Relaxed structures: P63/mmc Ti2AlN(0001) on Fm-3m BaO(100)

15 cells of Ti2AlN(0001) on 8 of BaO(100), with [25-70] along [001]; the film is strained by +4.9% and +0.9% in the plane and −1.4% along its normal. The learned potential PET-MAD placed the film on the substrate, for up to three pairs of terminations. DFT then relaxed up to 6 Å on each side of the interface, with the rest of the substrate held and the rest of the film rigid, and the same atoms of each slab alone.

The interface (30 Al, 56 Ba, 30 N, 56 O and 60 Ti atoms), relaxed in r2SCAN+rVV10:
232
Lattice="7.8013 7.8013 0 -7.8013 7.8013 0 0 0 44.8" pbc="T T F"
Ba -0.001 3.9 6.802
Ba 3.9 3.899 6.802
Ba -3.901 7.8 6.802
Ba -0.001 7.8 6.802
Ba 3.9 7.8 6.802
Ba 7.801 7.8 6.802
Ba 0 11.701 6.802
Ba 3.9 11.701 6.802
O -1.955 5.843 6.94
O 1.946 5.843 6.94
O -5.856 9.743 6.94
O -1.955 9.743 6.94
O 1.945 9.743 6.94
O 5.846 9.743 6.94
O -1.955 13.644 6.94
O 1.946 13.644 6.94
Ba -1.947 1.954 9.532
Ba 1.953 1.954 9.532
O -0.007 3.905 9.473
O 3.893 3.905 9.473
Ba -5.848 5.855 9.532
Ba -1.947 5.855 9.532
Ba 1.953 5.855 9.532
Ba 5.854 5.855 9.532
O -3.908 7.806 9.473
O -0.007 7.806 9.473
O 3.893 7.806 9.473
O 7.794 7.806 9.473
Ba -1.947 9.755 9.532
Ba 1.953 9.755 9.532
O -0.007 11.706 9.473
O 3.893 11.706 9.473
Ba 0 0 12.312
O -1.95 1.95 12.312
O 1.95 1.95 12.312
Ba -3.901 3.901 12.312
Ba 0 3.901 12.312
Ba 3.901 3.901 12.312
O -5.851 5.851 12.312
O -1.95 5.851 12.312
O 1.95 5.851 12.312
O 5.851 5.851 12.312
Ba -3.901 7.801 12.312
Ba 0 7.801 12.312
Ba 3.901 7.801 12.312
O -1.95 9.752 12.312
O 1.95 9.752 12.312
Ba 0 11.702 12.312
O 0 0 15.07
Ba -1.95 1.95 15.07
Ba 1.95 1.95 15.07
O -3.901 3.901 15.07
O 0 3.901 15.07
O 3.901 3.901 15.07
Ba -5.851 5.851 15.07
Ba -1.95 5.851 15.07
Ba 1.95 5.851 15.07
Ba 5.851 5.851 15.07
O -3.901 7.801 15.07
O 0 7.801 15.07
O 3.901 7.801 15.07
Ba -1.95 9.752 15.07
Ba 1.95 9.752 15.07
O 0 11.702 15.07
Ba 0 0 17.828
O -1.95 1.95 17.828
O 1.95 1.95 17.828
Ba -3.901 3.901 17.828
Ba 0 3.901 17.828
Ba 3.901 3.901 17.828
O -5.851 5.851 17.828
O -1.95 5.851 17.828
O 1.95 5.851 17.828
O 5.851 5.851 17.828
Ba -3.901 7.801 17.828
Ba 0 7.801 17.828
Ba 3.901 7.801 17.828
O -1.95 9.752 17.828
O 1.95 9.752 17.828
Ba 0 11.702 17.828
O -0.036 0.076 20.628
O 3.887 3.903 20.589
Ba 1.959 5.849 20.592
Ba -1.951 5.866 20.551
Ba 5.846 5.852 20.569
O -3.871 7.721 20.618
O -0.037 7.728 20.628
O 3.93 7.885 20.619
Ba 5.851 9.738 20.551
Ba -5.842 9.755 20.591
Ba -1.955 9.753 20.568
Ba 1.934 9.756 20.6
O 0.002 11.704 20.568
Ba 1.933 13.65 20.6
O -3.806 3.902 20.815
O -0.101 3.902 20.783
O 2.023 5.889 23.107
O 5.842 5.973 23.074
O -1.962 9.64 23.073
O -5.772 9.721 23.106
O 1.879 9.812 23.125
O 1.885 13.597 23.125
Ba -3.796 11.701 23.443
Ba -0.126 11.705 23.438
Ba 3.807 7.625 23.491
Ba -3.995 7.979 23.49
Ba 0.083 7.969 23.49
Ba 0.081 15.442 23.492
Ba 0.32 3.902 23.584
Ba 3.57 11.704 23.575
O -1.636 2.258 24.828
O -1.656 5.512 24.832
Ti -1.5 2.224 26.603
Ti -1.502 5.558 26.605
Ti 1.134 3.893 27.034
Ti 3.71 5.449 27.026
Ti -4.102 7.027 27.03
Ti 1.126 7.024 27.007
Ti 6.294 6.969 27.006
Ti -6.675 8.561 27.008
Ti -1.507 8.616 27.007
Ti 3.7 8.559 27.03
Ti -4.091 10.137 27.026
Ti 1.122 10.131 26.973
Ti -1.495 11.693 27.034
Ti 3.645 11.693 27.038
Ti 1.122 13.256 26.974
N -0.623 0.747 28.043
N -0.627 3.892 27.971
N -3.204 5.452 28.022
N -0.623 7.037 28.044
N 4.597 10.133 28.023
N 1.965 2.33 28.095
N 1.964 5.454 28.095
N -5.829 7.013 28.098
N 4.581 7.014 28.115
N -3.22 8.572 28.115
N 1.973 8.573 28.097
N -0.617 10.136 28.089
N -3.228 11.693 28.116
N 1.975 11.693 28.103
N -0.617 13.251 28.089
Ti -2.322 3.892 29.105
Ti 0.2 2.322 29.168
Ti 2.835 3.892 29.237
Ti -4.953 5.458 29.227
Ti 0.2 5.463 29.168
Ti 5.446 5.452 29.239
Ti -2.339 6.98 29.181
Ti 2.838 7.005 29.233
Ti -4.963 8.581 29.233
Ti 0.248 8.588 29.221
Ti 5.463 8.606 29.18
Ti -2.355 10.133 29.239
Ti 2.849 10.128 29.227
Ti 0.255 11.694 29.223
Ti 0.247 14.799 29.221
Al -1.516 2.332 31.427
Al 1.085 3.892 31.427
Al -1.516 5.452 31.427
Al 3.685 5.452 31.427
Al -4.116 7.012 31.427
Al 1.085 7.012 31.427
Al 6.286 7.012 31.427
Al -6.716 8.573 31.427
Al -1.516 8.573 31.427
Al 3.685 8.573 31.427
Al -4.116 10.133 31.427
Al 1.085 10.133 31.427
Al -1.516 11.693 31.427
Al 3.685 11.693 31.427
Al 1.085 13.254 31.427
Ti 0.228 2.332 33.61
Ti -2.372 3.893 33.61
Ti 2.829 3.893 33.61
Ti -4.972 5.453 33.61
Ti 0.229 5.453 33.61
Ti 5.429 5.453 33.61
Ti -2.372 7.013 33.61
Ti 2.829 7.013 33.61
Ti -4.972 8.573 33.61
Ti 0.229 8.573 33.61
Ti 5.429 8.573 33.61
Ti -2.372 10.134 33.61
Ti 2.829 10.134 33.61
Ti 0.229 11.694 33.61
Ti 0.229 14.815 33.61
N -0.636 0.774 34.733
N 1.965 2.334 34.733
N -0.636 3.894 34.733
N -3.236 5.455 34.733
N 1.965 5.455 34.733
N -5.837 7.015 34.733
N -0.636 7.015 34.733
N 4.565 7.015 34.733
N -3.236 8.575 34.733
N 1.965 8.575 34.733
N -0.636 10.136 34.733
N 4.565 10.136 34.733
N -3.236 11.696 34.733
N 1.965 11.696 34.733
N -0.636 13.256 34.733
Ti -1.5 2.332 35.876
Ti 1.101 3.892 35.876
Ti -1.5 5.453 35.876
Ti 3.701 5.453 35.876
Ti -4.1 7.013 35.876
Ti 1.101 7.013 35.876
Ti 6.302 7.013 35.876
Ti -6.7 8.573 35.876
Ti -1.5 8.573 35.876
Ti 3.701 8.573 35.876
Ti -4.1 10.133 35.876
Ti 1.101 10.133 35.876
Ti -1.499 11.694 35.876
Ti 3.701 11.694 35.876
Ti 1.101 13.254 35.876
Al 0.265 2.338 38.081
Al -2.335 3.899 38.081
Al 2.866 3.899 38.081
Al -4.936 5.459 38.081
Al 0.265 5.459 38.081
Al -2.335 7.019 38.081
Al 2.866 7.019 38.081
Al -4.936 8.579 38.081
Al 0.265 8.579 38.081
Al 5.466 8.579 38.081
Al -2.335 10.14 38.081
Al 2.866 10.14 38.081
Al 0.265 11.7 38.081
Al -2.335 13.26 38.081
Al 0.265 14.82 38.081

The strained slab of P63/mmc Ti2AlN(0001) alone (30 Al, 30 N and 60 Ti atoms), relaxed in r2SCAN+rVV10:
120
Lattice="7.8013 7.8013 0 -7.8013 7.8013 0 0 0 25.6" pbc="T T F"
Ti -1.479 2.331 7.234
Ti 1.121 3.891 7.234
Ti -1.479 5.451 7.234
Ti 3.722 5.451 7.234
Ti -4.08 7.011 7.234
Ti 1.121 7.011 7.234
Ti 6.322 7.011 7.233
Ti -6.68 8.572 7.233
Ti -1.479 8.572 7.234
Ti 3.721 8.572 7.234
Ti -4.08 10.132 7.234
Ti 1.121 10.132 7.234
Ti -1.48 11.692 7.233
Ti 3.721 11.692 7.233
Ti 1.121 13.253 7.234
N -0.613 0.771 8.325
N 1.988 2.331 8.325
N -0.613 3.891 8.325
N -3.213 5.452 8.325
N 1.988 5.452 8.325
N -5.813 7.012 8.325
N -0.613 7.012 8.325
N 4.588 7.012 8.325
N -3.213 8.572 8.325
N 1.988 8.572 8.325
N -0.612 10.132 8.325
N 4.588 10.132 8.325
N -3.213 11.693 8.325
N 1.988 11.693 8.325
N -0.613 13.253 8.325
Ti 0.256 2.331 9.463
Ti -2.345 3.891 9.463
Ti 2.856 3.891 9.463
Ti -4.945 5.452 9.463
Ti 0.256 5.452 9.463
Ti -2.345 7.012 9.463
Ti 2.856 7.012 9.463
Ti -4.945 8.572 9.463
Ti 0.256 8.572 9.463
Ti 5.457 8.572 9.463
Ti -2.345 10.133 9.463
Ti 2.856 10.133 9.463
Ti 0.256 11.693 9.463
Ti -2.344 13.253 9.463
Ti 0.256 14.813 9.463
Al -1.502 2.331 11.682
Al 1.099 3.891 11.682
Al -1.502 5.452 11.682
Al 3.699 5.452 11.682
Al -4.102 7.012 11.682
Al 1.099 7.012 11.682
Al 6.3 7.012 11.682
Al -6.703 8.572 11.682
Al -1.502 8.572 11.682
Al 3.699 8.572 11.682
Al -4.102 10.132 11.682
Al 1.099 10.132 11.682
Al -1.502 11.693 11.682
Al 3.699 11.693 11.682
Al 1.099 13.253 11.682
Ti 0.242 2.332 13.865
Ti -2.358 3.892 13.865
Ti 2.843 3.892 13.865
Ti -4.959 5.452 13.865
Ti 0.242 5.452 13.865
Ti 5.443 5.452 13.865
Ti -2.358 7.013 13.865
Ti 2.843 7.013 13.865
Ti -4.959 8.573 13.865
Ti 0.242 8.573 13.865
Ti 5.443 8.573 13.865
Ti -2.358 10.133 13.865
Ti 2.843 10.133 13.865
Ti 0.242 11.693 13.865
Ti 0.242 14.814 13.865
N -0.622 0.773 14.989
N 1.979 2.334 14.989
N -0.622 3.894 14.989
N -3.222 5.454 14.989
N 1.979 5.454 14.989
N -5.823 7.014 14.989
N -0.622 7.014 14.989
N 4.579 7.014 14.989
N -3.222 8.575 14.989
N 1.979 8.575 14.989
N -0.622 10.135 14.989
N 4.579 10.135 14.989
N -3.222 11.695 14.989
N 1.979 11.695 14.989
N -0.622 13.255 14.989
Ti -1.486 2.332 16.131
Ti 1.115 3.892 16.131
Ti -1.486 5.452 16.131
Ti 3.715 5.452 16.131
Ti -4.086 7.012 16.131
Ti 1.115 7.012 16.131
Ti 6.316 7.012 16.131
Ti -6.687 8.573 16.131
Ti -1.486 8.573 16.131
Ti 3.715 8.573 16.131
Ti -4.086 10.133 16.131
Ti 1.115 10.133 16.131
Ti -1.486 11.693 16.131
Ti 3.715 11.693 16.131
Ti 1.115 13.253 16.131
Al 0.279 2.338 18.335
Al -2.321 3.898 18.335
Al 2.88 3.898 18.335
Al -4.922 5.458 18.335
Al 0.279 5.458 18.335
Al -2.321 7.019 18.335
Al 2.88 7.019 18.335
Al -4.922 8.579 18.335
Al 0.279 8.579 18.335
Al 5.48 8.579 18.335
Al -2.321 10.139 18.335
Al 2.88 10.139 18.335
Al 0.279 11.699 18.335
Al -2.321 13.26 18.335
Al 0.279 14.82 18.335

The interface (30 Al, 56 Ba, 30 N, 56 O and 60 Ti atoms), relaxed in r2SCAN+rVV10:
232
Lattice="7.8013 7.8013 0 -7.8013 7.8013 0 0 0 44.8" pbc="T T F"
Ba -0.001 3.9 6.932
Ba 3.9 3.899 6.932
Ba -3.901 7.8 6.932
Ba -0.001 7.8 6.932
Ba 3.9 7.8 6.932
Ba 7.801 7.8 6.932
Ba 0 11.701 6.932
Ba 3.9 11.701 6.932
O -1.955 5.843 7.07
O 1.946 5.843 7.07
O -5.856 9.743 7.07
O -1.955 9.743 7.07
O 1.945 9.743 7.07
O 5.846 9.743 7.07
O -1.955 13.644 7.07
O 1.946 13.644 7.07
O -0.007 3.905 9.604
O 3.893 3.905 9.604
O -3.908 7.806 9.604
O -0.007 7.806 9.604
O 3.893 7.806 9.604
O 7.794 7.806 9.604
O -0.007 11.706 9.604
O 3.893 11.706 9.604
Ba -1.947 1.954 9.662
Ba 1.953 1.954 9.662
Ba -5.848 5.855 9.662
Ba -1.947 5.855 9.662
Ba 1.953 5.855 9.662
Ba 5.854 5.855 9.662
Ba -1.947 9.755 9.662
Ba 1.953 9.755 9.662
Ba 0 0 12.442
O -1.95 1.95 12.442
O 1.95 1.95 12.442
Ba -3.901 3.901 12.442
Ba 0 3.901 12.442
Ba 3.901 3.901 12.442
O -5.851 5.851 12.442
O -1.95 5.851 12.442
O 1.95 5.851 12.442
O 5.851 5.851 12.442
Ba -3.901 7.801 12.442
Ba 0 7.801 12.442
Ba 3.901 7.801 12.442
O -1.95 9.752 12.442
O 1.95 9.752 12.442
Ba 0 11.702 12.442
O 0 0 15.2
Ba -1.95 1.95 15.2
Ba 1.95 1.95 15.2
O -3.901 3.901 15.2
O 0 3.901 15.2
O 3.901 3.901 15.2
Ba -5.851 5.851 15.2
Ba -1.95 5.851 15.2
Ba 1.95 5.851 15.2
Ba 5.851 5.851 15.2
O -3.901 7.801 15.2
O 0 7.801 15.2
O 3.901 7.801 15.2
Ba -1.95 9.752 15.2
Ba 1.95 9.752 15.2
O 0 11.702 15.2
Ba 0 0 17.959
O -1.95 1.95 17.959
O 1.95 1.95 17.959
Ba -3.901 3.901 17.959
Ba 0 3.901 17.959
Ba 3.901 3.901 17.959
O -5.851 5.851 17.959
O -1.95 5.851 17.959
O 1.95 5.851 17.959
O 5.851 5.851 17.959
Ba -3.901 7.801 17.959
Ba 0 7.801 17.959
Ba 3.901 7.801 17.959
O -1.95 9.752 17.959
O 1.95 9.752 17.959
Ba 0 11.702 17.959
Ba 1.945 1.949 20.715
Ba -1.955 5.832 20.676
Ba 1.954 5.852 20.724
Ba 5.843 5.858 20.701
O -7.789 7.802 20.723
O 3.882 7.801 20.732
Ba 5.843 9.746 20.701
Ba -1.954 9.772 20.676
Ba 1.954 9.75 20.724
Ba 1.944 13.652 20.715
O -3.867 3.965 20.771
O -0.042 3.968 20.765
O -3.794 7.803 20.845
O -3.868 11.637 20.771
O -0.041 11.637 20.765
O -0.115 7.802 20.866
O -1.961 2.01 23.211
O 1.916 1.958 23.227
O 1.95 5.87 23.237
O 1.953 9.732 23.237
O -1.963 13.589 23.212
O 1.921 13.644 23.227
Ba 3.95 7.8 23.524
Ba 7.743 7.806 23.491
Ba 0.057 3.754 23.561
Ba 3.816 4.038 23.577
Ba -4.063 7.799 23.615
Ba 0.154 7.803 23.616
Ba 3.815 11.561 23.578
Ba 0.057 11.855 23.563
O -2.021 6.029 24.597
O -2.023 9.578 24.596
Al -2.035 6 26.356
Al -2.039 9.605 26.356
Al 0.541 1.485 26.896
Al -2.019 2.911 26.851
Al 3 3.183 26.899
Al 0.771 4.732 26.857
Al -4.848 7.807 26.896
Al 0.844 7.804 26.918
Al 0.773 10.872 26.856
Al 2.998 12.427 26.898
Al -2.022 12.699 26.85
Al 0.54 14.127 26.894
Al 3.237 6.277 26.973
Al 5.829 7.804 26.978
Al 3.238 9.332 26.973
Ti -2.855 7.804 28.842
Ti -2.854 4.665 28.928
Ti -0.241 6.242 28.928
Ti -0.241 9.366 28.928
Ti -2.854 10.943 28.929
Ti -0.24 3.119 29.043
Ti -0.239 12.489 29.041
Ti 2.358 4.699 29.117
Ti -5.482 6.237 29.068
Ti 4.96 6.258 29.136
Ti 2.382 7.804 29.147
Ti 7.547 7.805 29.145
Ti -5.483 9.373 29.069
Ti 4.96 9.35 29.136
Ti 2.358 10.909 29.117
N -1.123 4.697 30.118
N -3.699 6.254 30.094
N -1.128 7.804 30.068
N -3.698 9.355 30.095
N -1.122 10.912 30.117
N -1.105 1.581 30.224
N 1.484 3.133 30.203
N 4.106 4.662 30.193
N 1.456 6.251 30.19
N -6.304 7.804 30.217
N 1.456 9.357 30.19
N 4.106 10.947 30.193
N 1.484 12.476 30.202
N -1.104 14.028 30.224
N 4.099 7.804 30.263
Ti -1.982 6.255 31.224
Ti -1.982 9.353 31.224
Ti 0.624 1.576 31.341
Ti -1.975 3.152 31.308
Ti -4.564 4.694 31.297
Ti 0.598 4.695 31.303
Ti 3.215 6.235 31.342
Ti -4.55 7.804 31.272
Ti 0.583 7.804 31.282
Ti 3.215 9.373 31.342
Ti -4.564 10.915 31.297
Ti 0.598 10.914 31.303
Ti -1.974 12.456 31.308
Ti 0.624 14.032 31.34
Ti 5.829 7.804 31.364
Al -0.211 3.124 33.505
Al -2.812 4.684 33.505
Al 2.389 4.684 33.505
Al -5.412 6.245 33.505
Al -0.211 6.245 33.505
Al 4.989 6.245 33.505
Al -2.812 7.805 33.505
Al 2.389 7.805 33.505
Al 7.59 7.805 33.505
Al -5.412 9.365 33.505
Al -0.211 9.365 33.505
Al 4.989 9.365 33.505
Al -2.812 10.925 33.505
Al 2.389 10.925 33.505
Al -0.211 12.486 33.505
Ti 0.64 1.56 35.71
Ti -1.96 3.12 35.71
Ti -4.56 4.681 35.71
Ti 0.64 4.681 35.71
Ti -1.96 6.241 35.71
Ti 3.241 6.241 35.71
Ti -4.561 7.801 35.71
Ti 0.64 7.801 35.71
Ti 5.841 7.801 35.71
Ti -1.96 9.361 35.71
Ti 3.241 9.361 35.71
Ti -4.561 10.922 35.71
Ti 0.64 10.922 35.71
Ti -1.96 12.482 35.71
Ti 0.64 14.042 35.71
N -1.096 1.562 36.815
N 1.504 3.122 36.815
N -1.096 4.683 36.815
N 4.105 4.683 36.815
N -3.696 6.243 36.815
N 1.504 6.243 36.815
N -6.297 7.803 36.815
N -1.096 7.803 36.815
N 4.105 7.803 36.815
N -3.696 9.363 36.815
N 1.504 9.363 36.815
N -1.096 10.924 36.815
N 4.105 10.924 36.815
N 1.504 12.484 36.815
N -1.096 14.044 36.815
Ti -0.226 3.116 37.923
Ti -2.827 4.677 37.923
Ti 2.374 4.677 37.923
Ti -5.427 6.237 37.923
Ti -0.226 6.237 37.923
Ti 4.975 6.237 37.923
Ti -2.827 7.797 37.923
Ti 2.374 7.797 37.923
Ti 7.575 7.797 37.923
Ti -5.427 9.357 37.923
Ti -0.226 9.357 37.923
Ti 4.975 9.357 37.923
Ti -2.827 10.918 37.923
Ti 2.374 10.918 37.923
Ti -0.226 12.478 37.923

The strained slab of P63/mmc Ti2AlN(0001) alone (30 Al, 30 N and 60 Ti atoms), relaxed in r2SCAN+rVV10:
120
Lattice="7.8013 7.8013 0 -7.8013 7.8013 0 0 0 25.6" pbc="T T F"
Al 0.571 1.563 7.266
Al -2.029 3.123 7.266
Al -4.629 4.684 7.266
Al 0.571 4.684 7.266
Al -2.029 6.244 7.266
Al 3.172 6.244 7.266
Al -4.629 7.804 7.266
Al 0.571 7.804 7.266
Al 5.772 7.804 7.266
Al -2.029 9.364 7.266
Al 3.172 9.364 7.266
Al -4.629 10.924 7.266
Al 0.571 10.925 7.266
Al -2.029 12.485 7.266
Al 0.571 14.045 7.266
Ti -0.277 3.124 9.444
Ti -2.878 4.684 9.444
Ti 2.323 4.684 9.444
Ti -5.478 6.245 9.444
Ti -0.277 6.245 9.444
Ti 4.924 6.245 9.444
Ti -2.878 7.805 9.444
Ti 2.323 7.805 9.444
Ti 7.524 7.805 9.444
Ti -5.478 9.365 9.444
Ti -0.277 9.365 9.444
Ti 4.924 9.365 9.444
Ti -2.878 10.925 9.444
Ti 2.323 10.925 9.444
Ti -0.277 12.486 9.444
N -1.14 1.564 10.595
N 1.46 3.124 10.595
N -1.14 4.684 10.595
N 4.061 4.684 10.595
N -3.741 6.245 10.595
N 1.46 6.245 10.595
N -6.341 7.805 10.595
N -1.14 7.805 10.595
N 4.061 7.805 10.595
N -3.74 9.365 10.595
N 1.461 9.365 10.595
N -1.14 10.925 10.595
N 4.061 10.926 10.595
N 1.461 12.486 10.595
N -1.14 14.046 10.595
Ti 0.595 1.564 11.725
Ti -2.006 3.125 11.725
Ti -4.606 4.685 11.725
Ti 0.595 4.685 11.725
Ti -2.006 6.245 11.725
Ti 3.195 6.245 11.725
Ti -4.606 7.805 11.725
Ti 0.595 7.805 11.725
Ti 5.796 7.806 11.725
Ti -2.006 9.366 11.725
Ti 3.195 9.366 11.725
Ti -4.606 10.926 11.725
Ti 0.595 10.926 11.725
Ti -2.006 12.486 11.725
Ti 0.595 14.047 11.725
Al -0.246 3.126 13.918
Al -2.846 4.687 13.918
Al 2.355 4.687 13.918
Al -5.447 6.247 13.918
Al -0.246 6.247 13.918
Al 4.955 6.247 13.918
Al -2.846 7.807 13.918
Al 2.355 7.807 13.918
Al 7.556 7.807 13.918
Al -5.447 9.367 13.918
Al -0.246 9.367 13.918
Al 4.955 9.367 13.918
Al -2.846 10.928 13.918
Al 2.355 10.928 13.918
Al -0.246 12.488 13.918
Ti 0.606 1.562 16.122
Ti -1.994 3.123 16.122
Ti -4.595 4.683 16.122
Ti 0.606 4.683 16.122
Ti -1.994 6.243 16.122
Ti 3.207 6.243 16.122
Ti -4.595 7.803 16.122
Ti 0.606 7.803 16.122
Ti 5.807 7.803 16.122
Ti -1.994 9.364 16.122
Ti 3.207 9.364 16.122
Ti -4.595 10.924 16.122
Ti 0.606 10.924 16.122
Ti -1.994 12.484 16.122
Ti 0.606 14.044 16.122
N -1.13 1.564 17.228
N 1.47 3.125 17.228
N -1.13 4.685 17.228
N 4.071 4.685 17.228
N -3.731 6.245 17.228
N 1.47 6.245 17.228
N -6.331 7.806 17.228
N -1.13 7.806 17.228
N 4.071 7.806 17.228
N -3.731 9.366 17.228
N 1.47 9.366 17.228
N -1.13 10.926 17.228
N 4.071 10.926 17.228
N 1.47 12.486 17.228
N -1.13 14.046 17.228
Ti -0.261 3.119 18.336
Ti -2.861 4.679 18.336
Ti 2.34 4.679 18.336
Ti -5.462 6.239 18.336
Ti -0.261 6.239 18.336
Ti 4.94 6.239 18.336
Ti -2.861 7.8 18.336
Ti 2.34 7.8 18.336
Ti 7.541 7.8 18.336
Ti -5.462 9.36 18.336
Ti -0.261 9.36 18.336
Ti 4.94 9.36 18.336
Ti -2.861 10.92 18.336
Ti 2.34 10.92 18.336
Ti -0.261 12.48 18.336
